Relaxed crystal structures

C2H4O2N2 (P21/c), relaxed in r2SCAN+rVV10:
{"group": "P2_1/c", "cell": {"a": 5.34, "b": 10.108, "c": 6.508, "beta": 96.14}, "sites": [["C", "4e", 0.1264, 0.1691, 0.1021], ["C", "4e", 0.3215, 0.0906, 0.1897], ["H", "4e", -0.038, 0.1179, 0.0289], ["H", "4e", 0.0425, 0.657, 0.9805], ["H", "4e", 0.2574, 0.1447, 0.6582], ["H", "4e", 0.3125, -0.0158, 0.189], ["O", "4e", 0.2914, 0.5618, 0.1391], ["O", "4e", 0.4268, 0.7363, 0.6945], ["N", "4e", 0.1115, 0.2016, 0.5974], ["N", "4e", 0.4602, 0.6414, 0.2122]]}

KHg(OCN)3 (Pnma), relaxed in r2SCAN+rVV10:
{"group": "Pnma", "cell": {"a": 10.27, "b": 3.874, "c": 17.229}, "sites": [["K", "4c", 0.0942, 0.25, 0.1624], ["Hg", "4c", 0.1462, 0.25, 0.5365], ["C", "4c", 0.1316, 0.25, 0.3702], ["C", "4c", 0.1195, 0.25, 0.9654], ["C", "4c", 0.1143, 0.25, 0.702], ["O", "4c", 0.0247, 0.25, 0.9249], ["O", "4c", 0.0309, 0.25, 0.7496], ["O", "4c", 0.2009, 0.25, 0.3153], ["N", "4c", 0.0571, 0.25, 0.4246], ["N", "4c", 0.2016, 0.25, 0.6555], ["N", "4c", 0.2128, 0.25, 0.0068]]}

C4H2O3 (P212121), relaxed in r2SCAN+rVV10:
{"group": "P2_12_12_1", "cell": {"a": 5.231, "b": 6.824, "c": 10.91}, "sites": [["C", "4a", 0.0572, 0.0499, 0.4762], ["C", "4a", 0.1223, 0.9403, 0.8359], ["C", "4a", 0.1619, 0.1821, 0.2952], ["C", "4a", 0.1842, 0.0191, 0.9436], ["H", "4a", 0.049, 0.4563, 0.7179], ["H", "4a", 0.0761, 0.1161, 1.0019], ["O", "4a", 0.027, 0.6755, 0.1154], ["O", "4a", 0.0752, 0.5141, 0.937], ["O", "4a", 0.1331, 0.2759, 0.2034]]}

CuC2O2N4H (P212121), relaxed in r2SCAN+rVV10:
{"group": "P2_12_12_1", "cell": {"a": 4.809, "b": 9.229, "c": 10.337}, "sites": [["Cu", "4a", 0.1647, 0.1456, 0.4148], ["C", "4a", 0.0488, 0.3941, 0.2431], ["C", "4a", 0.2192, 1.0009, 0.6661], ["O", "4a", 0.0461, 0.3109, 0.7733], ["O", "4a", 0.1356, 0.4173, 0.9581], ["N", "4a", 0.0003, 0.4042, 0.8572], ["N", "4a", -0.0126, 0.8286, 0.1423], ["N", "4a", 0.1308, 0.0022, 0.2757], ["N", "4a", 0.2004, 0.8968, 0.0826], ["H", "4a", 0.205, 0.3615, 0.1744]]}

KHg(OCN)3 (P21/c), relaxed in r2SCAN+rVV10:
{"group": "P2_1/n", "cell": {"a": 17.369, "b": 10.35, "c": 3.81, "beta": 95.56}, "sites": [["K", "4e", 0.1638, 0.0917, 0.3035], ["Hg", "4e", 0.5393, 0.1462, 0.2623], ["C", "4e", 0.3733, 0.1209, 0.2895], ["C", "4e", 0.9671, 0.1208, 0.2399], ["C", "4e", 0.7042, 0.1193, 0.2255], ["O", "4e", 0.924, 0.0303, 0.233], ["O", "4e", 0.7513, 0.0444, 0.1472], ["O", "4e", 0.3181, 0.1791, 0.3586], ["N", "4e", 0.428, 0.057, 0.219], ["N", "4e", 0.6587, 0.1985, 0.3094], ["N", "4e", 0.0111, 0.2098, 0.2484]]}
